Relaxed structures from a DFT study of Si on N's site next to a vacancy of N in Si3N4 (P63/m)

They can include metastable forms and reference structures, such as a clean host or a free molecule. Learned potentials proposed many of the starting structures, and made any amorphous part.

A periodic cell (N94Si73, charge +2), relaxed in HSE06:
167
Lattice="0 -13.173 0 11.4082 -6.5865 0 -3.8027 6.5865 11.6245" pbc="T T T"
Si 11.173 -17.027 0.682
N 8.707 -15.384 0.741
Si 10.06 -14.268 0.716
N 5.352 -12.82 0.743
N 8.962 -11.206 0.719
N 1.33 -11.142 0.736
Si 7.387 -10.487 0.713
N -0.005 -8.756 0.734
N 7.611 -8.786 0.707
N 4.812 -8.722 0.728
Si 9.206 -8.166 0.694
Si 1.594 -8.109 0.729
Si 6.243 -7.751 0.712
N 1.331 -6.407 0.722
N 9.105 -6.431 0.701
N 5.235 -4.833 0.711
N 0.846 -2.118 0.703
Si 2.121 -0.977 0.743
Si 3.609 -4.302 0.751
Si 5.789 -14.475 0.894
Si 3.846 -2.207 1.307
N 10.188 -17.391 2.186
Si 8.606 -16.277 2.184
N 9.997 -13.354 2.183
N 2.174 -13.246 2.216
Si 5.182 -11.907 2.186
Si 9.791 -11.634 2.179
Si 2.17 -11.534 2.199
N 3.775 -10.921 2.181
N 6.587 -10.922 2.193
Si 4.01 -9.206 2.187
N 9.991 -8.605 2.187
N 2.416 -8.532 2.197
N 6.27 -6.835 2.197
Si 8.979 -5.595 2.174
Si 1.297 -5.515 2.205
Si 6.058 -5.135 2.179
N 2.799 -4.692 2.224
N 7.654 -4.486 2.167
N -0.015 -4.402 2.179
Si 0.163 -2.697 2.176
N 3.813 -2.199 3.214
Si 5.549 -14.599 3.461
N 8.7 -15.377 3.621
N 5.189 -12.917 3.599
N 8.975 -11.2 3.642
Si 7.398 -10.487 3.65
N -0.011 -8.755 3.646
N 4.809 -8.738 3.648
N 5.223 -4.596 3.602
Si 3.599 -4.012 3.585
N 1.024 -2.204 3.613
Si 2.347 -1.102 3.582
Si 10.055 -14.266 3.655
N 1.327 -11.129 3.651
Si -0.239 -10.438 3.696
N 7.61 -8.785 3.674
Si 9.201 -8.155 3.655
Si 1.589 -8.114 3.668
Si 6.235 -7.759 3.655
N 1.317 -6.416 3.676
N 9.09 -6.42 3.653
N 7.621 -4.396 5.049
Si 7.825 -2.68 5.048
N 6.247 -1.939 4.981
N 2.393 -0.205 5.048
Si 5.171 -11.998 5.081
Si 2.193 -11.636 5.084
N 3.783 -10.969 5.072
N 6.578 -10.992 5.088
Si 4.004 -9.251 5.1
N 2.416 -8.558 5.12
N -1.425 -6.775 5.109
N 6.205 -6.787 5.089
Si 1.37 -5.442 5.098
Si 8.997 -5.443 5.102
Si 6.031 -5.068 5.08
Si -1.594 -5.05 5.098
N 0.005 -4.393 5.092
N 2.796 -4.415 5.05
Si 0.22 -2.686 5.091
N -1.364 -1.993 5.099
N -1.032 2.192 5.116
N 3.812 -2.195 6.4
N 8.616 -15.346 6.509
N 5.204 -12.966 6.511
N 1.364 -11.211 6.542
N 8.979 -11.198 6.546
Si 7.394 -10.495 6.539
N 4.811 -8.756 6.55
N 7.604 -8.779 6.545
Si 9.2 -8.114 6.547
Si 6.22 -7.742 6.544
N 9.03 -6.383 6.544
N 5.19 -4.604 6.517
Si 3.602 -3.914 6.508
N 1.032 -2.181 6.532
Si 5.404 -1.51 6.462
Si 2.426 -1.157 6.507
Si -0.213 -10.493 6.576
N -0.005 -8.777 6.588
Si 1.592 -8.103 6.586
Si -1.39 -7.738 6.556
N 1.418 -6.38 6.553
N 6.228 -1.972 7.926
Si 5.184 -12.021 7.971
N 3.803 -10.982 7.986
N 6.582 -11 7.98
Si 4.01 -9.264 8.007
N -1.407 -6.798 8.015
N 6.187 -6.788 7.987
Si 1.386 -5.429 7.998
Si -1.589 -5.063 7.997
Si 6.017 -5.065 7.978
N 0.004 -4.392 7.998
N 2.789 -4.407 7.96
N 7.609 -4.391 7.971
Si 0.213 -2.676 7.988
Si 7.814 -2.675 7.962
N -1.369 -1.972 7.993
N 2.405 -0.212 7.961
Si -2.421 1.155 7.998
Si 2.217 1.513 7.985
N -1.013 2.184 8.029
N 2.417 -8.556 8.055
Si 7.385 -10.484 9.421
N 4.853 -8.793 9.445
Si 6.225 -7.736 9.435
N -2.429 -4.568 9.431
N 5.175 -4.615 9.423
Si 3.6 -3.903 9.407
N 1.017 -2.168 9.438
N 3.807 -2.2 9.352
Si -2.216 -1.529 9.438
Si 5.387 -1.53 9.381
Si 2.433 -1.175 9.405
N -2.438 0.186 9.43
N 5.233 0.195 9.418
N -2.788 4.397 9.43
N 7.6 -8.777 9.452
Si 1.615 -8.085 9.537
Si -1.396 -7.739 9.476
N 1.405 -6.364 9.47
N 1.402 1.966 9.455
Si -0.194 2.654 9.489
N 0.008 -8.783 9.639
N 6.184 -2.018 10.836
Si 5.214 -12.05 10.872
N 3.838 -11.001 10.914
N 6.585 -10.993 10.884
Si 4.076 -9.292 10.907
N 6.17 -6.779 10.885
N -1.525 -6.725 10.886
Si 1.396 -5.368 10.886
Si 5.991 -5.055 10.882
Si -1.616 -4.999 10.889
N -0.011 -4.365 10.918
N 2.786 -4.352 10.864
N 7.59 -4.401 10.888
Si 7.767 -2.691 10.855
Si 0.212 -2.647 10.896
N -1.378 -1.96 10.901
N 2.464 -0.249 10.86
Si -2.474 1.113 10.885
Si 2.268 1.457 10.868
N -1.007 2.033 10.893
N 2.562 -8.467 10.975

A periodic cell (N94Si73, charge +1, net moment 1 μB), relaxed in HSE06:
167
Lattice="0 -13.173 0 11.4082 -6.5865 0 -3.8027 6.5865 11.6245" pbc="T T T"
Si 11.165 -17.025 0.687
N 8.775 -15.444 0.684
Si 10.072 -14.282 0.701
N 5.278 -12.821 0.724
N 8.957 -11.21 0.714
N 1.324 -11.146 0.737
Si 7.375 -10.499 0.712
N 0.017 -8.755 0.731
N 7.607 -8.794 0.711
N 4.814 -8.732 0.725
Si 9.201 -8.163 0.705
Si 1.606 -8.102 0.725
Si 6.24 -7.754 0.713
N 1.336 -6.401 0.717
N 9.092 -6.428 0.708
N 5.217 -4.849 0.706
N 0.897 -2.137 0.714
Si 3.613 -4.236 0.759
Si 2.202 -1.01 0.751
Si 6.02 -14.424 0.908
Si 4.005 -2.153 1.339
N 10.184 -17.391 2.188
Si 8.543 -16.24 2.168
N 9.992 -13.366 2.172
N 2.173 -13.26 2.219
Si 5.169 -11.944 2.183
Si 2.164 -11.551 2.197
Si 9.784 -11.644 2.173
N 3.768 -10.931 2.188
N 6.576 -10.941 2.19
Si 4.012 -9.223 2.183
N 9.996 -8.601 2.187
N 2.426 -8.527 2.191
N 6.266 -6.835 2.195
Si 8.972 -5.576 2.177
Si 1.299 -5.504 2.197
Si 6.039 -5.132 2.177
N 2.783 -4.658 2.214
N 7.636 -4.48 2.166
N -0.024 -4.405 2.176
Si 0.171 -2.697 2.176
N 3.775 -2.202 3.253
Si 5.597 -14.655 3.504
N 8.695 -15.38 3.629
Si 10.048 -14.274 3.649
N 5.186 -12.94 3.611
N 8.968 -11.209 3.637
N 1.319 -11.135 3.649
Si 7.387 -10.499 3.645
N -0.011 -8.755 3.639
N 4.813 -8.747 3.641
Si 6.234 -7.763 3.65
N 5.198 -4.612 3.604
Si 3.582 -3.987 3.581
N 1.002 -2.198 3.621
Si 2.347 -1.115 3.587
Si -0.248 -10.44 3.687
N 7.607 -8.793 3.668
Si 9.197 -8.154 3.652
Si 1.589 -8.11 3.655
N 1.32 -6.411 3.666
N 9.078 -6.418 3.651
Si 5.164 -12.015 5.076
Si 2.187 -11.642 5.082
N 3.778 -10.974 5.075
N 6.571 -10.997 5.089
Si 4.002 -9.258 5.09
N 2.418 -8.555 5.104
N -1.429 -6.779 5.105
N 6.206 -6.789 5.083
Si 1.366 -5.435 5.09
Si 8.989 -5.441 5.099
Si -1.601 -5.054 5.094
Si 6.02 -5.068 5.074
N -0.005 -4.392 5.088
N 2.786 -4.407 5.052
N 7.612 -4.397 5.05
Si 0.209 -2.685 5.09
Si 7.815 -2.678 5.065
N -1.375 -1.992 5.101
N 6.252 -1.936 5.077
N 2.381 -0.208 5.053
N -1.037 2.191 5.113
N 3.806 -2.194 6.429
N 8.627 -15.356 6.524
N 5.19 -12.961 6.528
N 1.359 -11.212 6.541
N 8.973 -11.201 6.543
Si 7.386 -10.499 6.536
N 4.811 -8.759 6.535
N 7.6 -8.781 6.545
Si 9.193 -8.112 6.547
Si 6.218 -7.743 6.537
N 1.411 -6.375 6.542
N 9.025 -6.382 6.544
N 5.181 -4.611 6.517
Si 3.596 -3.911 6.509
N 1.023 -2.179 6.531
Si 5.4 -1.505 6.508
Si 2.421 -1.156 6.51
Si -0.217 -10.491 6.571
N -0.002 -8.776 6.574
Si 1.592 -8.098 6.565
Si -1.39 -7.74 6.554
Si 5.177 -12.017 7.979
N 3.795 -10.978 7.986
N 6.58 -11.001 7.982
Si 4.007 -9.26 7.99
N 2.419 -8.547 8.021
N -1.41 -6.797 8.012
N 6.19 -6.788 7.979
Si 1.379 -5.426 7.991
Si -1.593 -5.063 7.995
Si 6.014 -5.064 7.975
N -0.002 -4.388 7.987
N 2.784 -4.405 7.96
N 7.605 -4.389 7.974
Si 0.21 -2.674 7.986
Si 7.815 -2.673 7.975
N -1.371 -1.967 7.992
N 6.23 -1.969 7.963
N 2.401 -0.212 7.964
Si -2.422 1.16 7.997
Si 2.211 1.513 7.985
N -1.015 2.187 8.026
Si 7.384 -10.486 9.422
N 4.874 -8.808 9.415
Si 6.23 -7.74 9.425
N -2.433 -4.576 9.43
N 5.172 -4.618 9.422
Si 3.595 -3.907 9.41
N 1.018 -2.169 9.434
N 3.81 -2.203 9.369
Si -2.212 -1.521 9.44
Si 5.39 -1.528 9.408
Si 2.435 -1.176 9.407
N -2.429 0.196 9.432
N 5.227 0.197 9.427
N -2.783 4.398 9.439
N 7.608 -8.777 9.45
Si 1.621 -8.08 9.51
Si -1.389 -7.736 9.476
N 1.39 -6.358 9.454
N 1.392 1.958 9.452
Si -0.196 2.664 9.487
N 0.012 -8.778 9.61
Si 5.209 -12.046 10.878
N 3.831 -11.006 10.905
N 6.59 -11.002 10.882
Si 4.074 -9.294 10.873
N 2.576 -8.464 10.891
N 6.177 -6.781 10.875
N -1.515 -6.734 10.891
Si 1.373 -5.375 10.887
Si 5.993 -5.057 10.88
Si -1.623 -5.009 10.893
N -0.026 -4.358 10.902
N 2.777 -4.361 10.86
N 7.59 -4.397 10.888
Si 7.784 -2.686 10.871
Si 0.212 -2.649 10.891
N 6.197 -2.009 10.859
N -1.369 -1.946 10.896
N 2.462 -0.252 10.861
Si -2.463 1.128 10.888
Si 2.259 1.457 10.87
N -1.011 2.071 10.9

A periodic cell (N94Si73, charge +2), relaxed in HSE06:
167
Lattice="0 -13.173 0 11.4082 -6.5865 0 -3.8027 6.5865 11.6245" pbc="T T T"
N 8.699 -15.391 0.717
Si 10.058 -14.317 0.723
N 5.363 -12.819 0.713
N 8.971 -11.215 0.722
N 1.378 -11.141 0.72
Si -0.224 -10.488 0.724
Si 7.398 -10.492 0.715
N 0.003 -8.787 0.73
N 7.605 -8.78 0.714
N 4.813 -8.749 0.722
Si 1.59 -8.138 0.723
Si 9.193 -8.12 0.716
Si 6.228 -7.771 0.715
N 1.343 -6.425 0.719
N 9.029 -6.394 0.722
N 0.831 -2.129 0.711
Si 2.119 -1.018 0.739
Si 5.747 -14.473 0.752
Si 3.705 -4.374 0.753
Si 3.867 -2.247 1.304
N 7.619 -4.393 2.147
N 10.393 -17.587 2.186
Si 7.952 -15.861 2.2
N 6.488 -14.98 2.228
N 9.994 -13.386 2.188
N 2.214 -13.277 2.2
Si 5.201 -11.939 2.184
Si 9.794 -11.665 2.182
Si 2.186 -11.555 2.192
N 3.798 -10.95 2.181
N 6.597 -10.939 2.193
Si 4.012 -9.236 2.181
N 9.987 -8.579 2.193
N 2.429 -8.546 2.186
N 6.187 -6.809 2.163
Si 1.302 -5.531 2.194
Si 9.018 -5.455 2.174
Si 6.081 -5.116 2.191
N 2.837 -4.72 2.203
N -0.009 -4.414 2.179
Si 0.145 -2.702 2.181
N 3.824 -2.214 3.221
Si 5.507 -14.629 3.593
N 5.19 -12.943 3.615
N 8.979 -11.202 3.639
Si 7.404 -10.48 3.646
N 0.008 -8.787 3.644
N 4.811 -8.748 3.637
Si 9.183 -8.102 3.644
Si 6.214 -7.749 3.647
N 9.014 -6.376 3.633
N 5.222 -4.595 3.6
Si 3.6 -4.023 3.587
N 1.025 -2.214 3.609
Si 2.344 -1.111 3.583
N 8.72 -15.411 3.671
Si 10.064 -14.32 3.655
N 1.378 -11.135 3.658
Si -0.225 -10.487 3.653
N 7.597 -8.766 3.65
Si 1.593 -8.133 3.654
N 1.333 -6.424 3.666
N 2.795 -4.413 5.046
N 2.403 -0.213 5.048
Si 5.185 -12.003 5.088
Si 2.214 -11.637 5.082
N 3.805 -10.973 5.087
N 6.589 -10.993 5.086
Si 4.013 -9.256 5.094
N 2.43 -8.559 5.107
N -1.405 -6.79 5.105
N 6.189 -6.783 5.081
Si 1.364 -5.444 5.086
Si 8.999 -5.433 5.093
Si -1.593 -5.068 5.093
Si 6.039 -5.064 5.09
N 0.001 -4.39 5.085
N 7.617 -4.39 5.075
Si 0.206 -2.681 5.084
Si 7.845 -2.682 5.09
N -1.37 -1.964 5.082
N 6.239 -1.966 5.057
N -1.011 2.17 5.107
N 3.807 -2.192 6.423
N 8.625 -15.343 6.545
N 5.209 -12.965 6.528
N 1.379 -11.21 6.542
N 8.983 -11.206 6.543
Si 7.401 -10.497 6.54
N 4.821 -8.756 6.54
N 7.607 -8.779 6.536
Si 9.199 -8.104 6.538
Si 6.226 -7.74 6.539
N 1.423 -6.378 6.541
N 9.02 -6.378 6.541
N 5.186 -4.605 6.521
Si 3.6 -3.912 6.51
N 1.025 -2.178 6.525
Si 5.401 -1.511 6.514
Si 2.419 -1.155 6.512
Si -0.206 -10.5 6.559
N 0.004 -8.783 6.584
Si 1.597 -8.104 6.558
Si -1.377 -7.739 6.558
Si 5.192 -12.013 7.983
N 3.81 -10.975 7.995
N 6.592 -11.001 7.987
Si 4.019 -9.258 7.992
N 2.423 -8.558 8.02
N -1.398 -6.8 8.018
N 6.193 -6.787 7.985
Si 1.388 -5.424 7.984
Si -1.587 -5.066 7.995
Si 6.018 -5.064 7.983
N 0.006 -4.391 7.986
N 2.791 -4.397 7.963
N 7.608 -4.388 7.981
Si 0.209 -2.676 7.98
Si 7.813 -2.674 7.987
N -1.37 -1.969 7.983
N 6.225 -1.968 7.969
N 2.394 -0.203 7.969
Si -2.422 1.155 7.994
Si 2.228 1.522 7.981
N -1.006 2.178 8.025
Si 7.393 -10.493 9.435
N 4.866 -8.793 9.428
N 7.61 -8.784 9.445
Si 6.242 -7.738 9.434
N 1.412 -6.363 9.45
N -2.423 -4.583 9.433
N 5.18 -4.61 9.431
Si 3.605 -3.892 9.411
N 1.01 -2.166 9.432
N 3.793 -2.179 9.381
Si -2.21 -1.531 9.433
Si 5.377 -1.512 9.412
Si 2.409 -1.163 9.41
N -2.428 0.187 9.429
N 5.207 0.211 9.436
Si 1.61 -8.085 9.478
Si -1.397 -7.741 9.476
N 1.404 1.982 9.462
Si -0.195 2.658 9.479
N -2.787 4.392 9.451
N 0.006 -8.786 9.619
Si 5.21 -12.037 10.896
N 3.809 -10.986 10.924
N 6.589 -11.003 10.893
Si 4.088 -9.271 10.886
N 2.547 -8.487 10.892
N 6.19 -6.793 10.891
N -1.502 -6.746 10.895
Si 1.406 -5.361 10.867
Si 6.002 -5.073 10.888
Si -1.599 -5.013 10.889
N 0 -4.371 10.892
N 7.603 -4.404 10.891
N 2.796 -4.347 10.862
Si 0.208 -2.658 10.888
Si 7.751 -2.69 10.868
N -1.372 -1.961 10.892
N 6.177 -1.993 10.862
N 2.385 -0.226 10.893
Si -2.463 1.099 10.892
Si 2.264 1.471 10.865
N -0.952 1.994 10.909

A periodic cell (N94Si73, charge +1, net moment 1 μB), relaxed in HSE06:
167
Lattice="0 -13.173 0 11.4082 -6.5865 0 -3.8027 6.5865 11.6245" pbc="T T T"
N 8.615 -15.339 0.728
Si 5.375 -14.686 0.723
Si 10.045 -14.356 0.728
N 5.202 -12.968 0.715
N 9.052 -11.358 0.726
N 1.363 -11.21 0.72
Si 7.464 -10.615 0.72
Si -0.235 -10.533 0.72
Si 9.003 -8.868 0.722
N 0.003 -8.822 0.724
N 4.872 -8.75 0.723
Si 1.597 -8.148 0.73
Si 5.978 -7.457 0.724
Si 8.4 -6.754 0.722
N 1.456 -6.421 0.738
N 5.184 -4.547 0.728
Si 3.573 -3.885 0.734
N 1.011 -2.2 0.725
N 3.784 -2.179 0.73
Si 2.396 -1.151 0.725
N 10.38 -17.611 2.194
Si 7.805 -15.796 2.193
N 6.213 -15.125 2.175
N 2.374 -13.374 2.173
N 10.043 -13.432 2.196
Si 5.182 -12.028 2.159
Si 2.207 -11.652 2.17
Si 9.871 -11.722 2.204
N 3.809 -10.981 2.156
N 6.601 -11.021 2.156
Si 4.024 -9.278 2.192
N 9.993 -8.746 2.189
N 2.444 -8.579 2.181
Si 1.423 -5.472 2.188
Si 5.97 -4.946 2.225
N 0.041 -4.447 2.181
N 2.798 -4.415 2.191
Si 0.225 -2.733 2.18
N 5.988 -6.697 2.25
N 7.57 -4.33 2.26
Si 8.939 -5.385 2.365
N 7.582 -8.758 3.5
N 8.624 -15.338 3.646
Si 5.379 -14.691 3.633
N 5.211 -12.966 3.607
N 1.381 -11.207 3.627
N 8.982 -11.231 3.618
Si -0.202 -10.514 3.646
Si 7.406 -10.5 3.598
N 0.016 -8.805 3.643
N 4.821 -8.782 3.64
Si 1.606 -8.127 3.642
Si 9.196 -8.118 3.614
Si 6.185 -7.73 3.647
N 1.441 -6.403 3.646
N 1.001 -2.174 3.623
N 3.781 -2.175 3.638
Si 2.398 -1.144 3.627
Si 10.047 -14.353 3.654
N 5.164 -4.542 3.683
Si 3.567 -3.884 3.658
N 9.032 -6.392 3.757
Si 5.193 -12.011 5.042
Si 2.212 -11.653 5.08
N 3.806 -10.983 5.07
N 6.592 -10.978 5.05
Si 4.011 -9.272 5.096
N 2.431 -8.57 5.097
N -1.395 -6.801 5.092
N 6.182 -6.783 5.088
Si 1.383 -5.439 5.091
Si -1.591 -5.078 5.081
Si 6.011 -5.05 5.11
N -0.001 -4.403 5.074
N 2.769 -4.396 5.104
N 7.611 -4.394 5.122
Si 0.198 -2.686 5.076
Si 7.811 -2.674 5.095
N -1.394 -1.994 5.078
N 6.222 -1.979 5.078
N 2.377 -0.204 5.081
N -1.017 2.184 5.103
Si 8.997 -5.43 5.173
N 8.613 -15.345 6.548
N 5.226 -12.97 6.473
N 1.374 -11.194 6.527
N 8.98 -11.206 6.527
Si -0.209 -10.488 6.549
Si 7.403 -10.491 6.508
N 4.824 -8.762 6.538
N 7.606 -8.776 6.495
Si 1.594 -8.106 6.544
Si 9.2 -8.112 6.537
Si -1.386 -7.744 6.548
Si 6.223 -7.74 6.536
N 1.424 -6.38 6.544
N 1.009 -2.178 6.526
Si 5.392 -1.522 6.53
Si 2.407 -1.153 6.529
N 0 -8.776 6.552
N 9.026 -6.391 6.594
N 5.168 -4.618 6.558
Si 3.587 -3.905 6.554
N 3.794 -2.187 6.564
Si 5.198 -12.014 7.897
N 3.811 -10.979 7.961
N 6.593 -10.987 7.956
Si 4.012 -9.259 7.987
N 2.428 -8.556 7.996
N -1.423 -6.791 7.993
N 6.213 -6.799 7.989
Si 1.387 -5.429 7.992
Si -1.592 -5.07 7.98
Si 6.012 -5.075 8
N 0.001 -4.401 7.982
N 2.784 -4.392 8.012
N 7.603 -4.401 8.016
Si 0.206 -2.691 7.973
Si 7.802 -2.682 7.996
N -1.376 -1.994 7.985
N 6.207 -1.994 7.988
N 2.375 -0.197 7.981
Si -2.42 1.15 8.029
Si 2.211 1.537 7.972
N -1.033 2.19 7.996
N 5.231 0.196 9.311
Si 7.405 -10.514 9.417
N 4.824 -8.752 9.435
N 7.622 -8.805 9.425
Si 1.578 -8.102 9.438
Si 6.246 -7.766 9.427
Si -1.403 -7.73 9.447
N 1.407 -6.378 9.439
N -2.421 -4.622 9.436
N 1.015 -2.197 9.429
Si -2.196 -1.543 9.442
Si 2.379 -1.144 9.422
N 1.364 2.046 9.399
Si -0.233 2.704 9.436
N -0.02 -8.761 9.452
N 5.176 -4.646 9.46
Si 3.599 -3.915 9.466
Si 5.392 -1.531 9.453
N -2.36 0.181 9.462
N -2.803 4.415 9.451
N 3.777 -2.173 9.565
Si 5.138 -11.971 10.705
N 3.769 -10.917 10.821
N 2.185 -0.112 10.822
N 6.579 -11.024 10.87
Si 4.003 -9.21 10.886
N 2.412 -8.536 10.897
N -1.429 -6.787 10.9
N 6.241 -6.845 10.884
Si 1.378 -5.443 10.891
Si -1.597 -5.066 10.894
Si 6.068 -5.135 10.874
N 0.006 -4.395 10.904
N 2.796 -4.435 10.908
N 7.647 -4.446 10.903
Si 0.221 -2.693 10.88
Si 7.83 -2.732 10.893
N 6.189 -2.16 10.879
N -1.359 -1.995 10.902
Si -2.38 1.115 10.915
Si 2.169 1.64 10.857
N -1.004 2.172 10.902

A periodic cell (N94Si73), relaxed in HSE06:
167
Lattice="0 -13.173 0 11.4082 -6.5865 0 -3.8027 6.5865 11.6245" pbc="T T T"
Si 11.159 -17.087 0.722
N 8.695 -15.41 0.721
Si 10.047 -14.33 0.732
N 5.345 -12.804 0.713
N 1.359 -11.162 0.709
N 8.97 -11.205 0.734
Si 7.395 -10.469 0.722
N -0.002 -8.797 0.734
N 7.593 -8.757 0.714
N 4.813 -8.724 0.722
Si 1.579 -8.122 0.727
Si 9.181 -8.096 0.717
Si 6.222 -7.703 0.718
N 1.333 -6.419 0.724
N 8.991 -6.375 0.722
Si 4.151 -4.507 0.706
N 0.834 -2.112 0.71
Si 2.19 -1.077 0.731
Si 5.721 -14.465 0.756
Si 3.91 -2.382 1.273
N 10.357 -17.591 2.182
Si 7.927 -15.879 2.202
N 6.506 -14.931 2.229
N 9.979 -13.391 2.192
N 2.272 -13.3 2.177
Si 5.194 -11.932 2.183
Si 9.808 -11.665 2.187
Si 2.189 -11.578 2.166
N 3.792 -10.937 2.171
N 6.593 -10.932 2.197
Si 4.014 -9.22 2.179
N 9.988 -8.566 2.19
N 2.425 -8.541 2.186
N 6.205 -6.792 2.199
Si 1.374 -5.481 2.177
Si 8.937 -5.434 2.18
Si 5.911 -5.058 2.245
N 2.877 -4.677 2.172
N -0.002 -4.409 2.181
N 7.55 -4.387 2.183
Si 0.15 -2.697 2.173
N 3.846 -2.229 3.224
Si 5.501 -14.632 3.584
N 5.187 -12.938 3.614
N 1.364 -11.163 3.621
N 8.978 -11.209 3.642
Si -0.237 -10.495 3.636
Si 7.406 -10.479 3.649
N 0.009 -8.791 3.642
N 4.817 -8.744 3.641
Si 1.59 -8.116 3.648
Si 9.183 -8.095 3.643
Si 6.227 -7.733 3.648
N 9.002 -6.373 3.639
Si 3.606 -4.055 3.586
N 1.025 -2.202 3.604
Si 2.383 -1.138 3.559
N 8.717 -15.422 3.674
Si 10.056 -14.33 3.654
N 7.604 -8.772 3.665
N 1.339 -6.408 3.656
N 5.203 -4.617 3.771
Si 2.213 -11.656 5.037
N 2.425 -0.231 5.026
Si 5.181 -12.004 5.083
N 3.8 -10.974 5.065
N 6.589 -10.997 5.091
Si 4.013 -9.255 5.09
N 2.431 -8.552 5.102
N -1.405 -6.796 5.105
N 6.215 -6.802 5.115
Si 1.363 -5.437 5.081
Si 8.995 -5.435 5.098
Si -1.593 -5.073 5.093
N -0.007 -4.388 5.086
N 2.772 -4.401 5.064
N 7.619 -4.394 5.124
Si 0.21 -2.679 5.075
Si 7.843 -2.688 5.093
N -1.367 -1.96 5.083
N 6.247 -1.954 5.056
N -1.015 2.168 5.096
Si 6.043 -5.083 5.164
N 3.817 -2.205 6.421
N 5.212 -12.968 6.523
N 1.375 -11.227 6.477
N 8.982 -11.217 6.544
Si 7.402 -10.505 6.545
N 4.823 -8.763 6.541
Si 9.202 -8.105 6.542
N 1.412 -6.375 6.541
N 9.021 -6.382 6.548
Si 3.6 -3.923 6.517
N 1.024 -2.177 6.52
Si 5.405 -1.515 6.511
Si 2.431 -1.168 6.496
N 8.623 -15.341 6.55
Si -0.206 -10.509 6.551
N 0.008 -8.788 6.576
N 7.614 -8.791 6.553
Si 1.597 -8.102 6.556
Si 6.232 -7.753 6.556
Si -1.374 -7.746 6.559
N 5.179 -4.624 6.584
N 3.813 -10.977 7.95
N 2.415 -0.216 7.938
Si 2.232 1.509 7.907
Si 5.186 -12.016 7.978
N 6.593 -11.012 7.988
Si 4.017 -9.263 7.993
N 2.432 -8.539 8.014
N -1.393 -6.803 8.017
N 6.197 -6.799 8.005
Si 1.383 -5.42 7.986
Si -1.588 -5.072 7.998
Si 6.016 -5.075 8.024
N 0 -4.386 7.985
N 2.784 -4.394 7.974
N 7.601 -4.39 8.002
Si 0.212 -2.669 7.981
Si 7.814 -2.677 7.994
N -1.371 -1.97 7.989
N 6.227 -1.962 7.972
Si -2.422 1.157 8.003
N -1.026 2.191 8.008
N 1.393 1.982 9.294
Si 7.381 -10.504 9.446
N 4.865 -8.805 9.429
N 1.401 -6.354 9.449
N -2.432 -4.603 9.436
Si 3.602 -3.885 9.421
N 1.013 -2.156 9.429
N 3.793 -2.175 9.381
Si -2.215 -1.521 9.44
Si 5.375 -1.504 9.416
Si 2.415 -1.135 9.418
N -2.436 0.191 9.436
N 5.192 0.216 9.432
N 7.609 -8.794 9.455
Si 1.608 -8.081 9.479
Si -1.381 -7.753 9.475
Si 6.238 -7.749 9.451
N 5.175 -4.614 9.461
Si -0.191 2.63 9.489
N -2.79 4.402 9.454
N 0.012 -8.791 9.597
Si 2.106 1.563 10.812
Si 5.133 -12.015 10.891
N 3.747 -10.97 10.894
N 6.558 -11.01 10.891
Si 4.066 -9.279 10.889
N 2.565 -8.428 10.885
N -1.466 -6.761 10.898
N 6.177 -6.8 10.904
Si 1.399 -5.352 10.869
Si 6.015 -5.074 10.91
Si -1.6 -5.029 10.889
N -0.007 -4.359 10.889
N 7.613 -4.403 10.899
N 2.79 -4.337 10.87
Si 7.754 -2.688 10.875
Si 0.209 -2.64 10.89
N -1.378 -1.958 10.896
N 6.178 -1.981 10.867
N 2.38 -0.186 10.871
Si -2.399 1.131 10.908
N -0.902 1.971 10.928
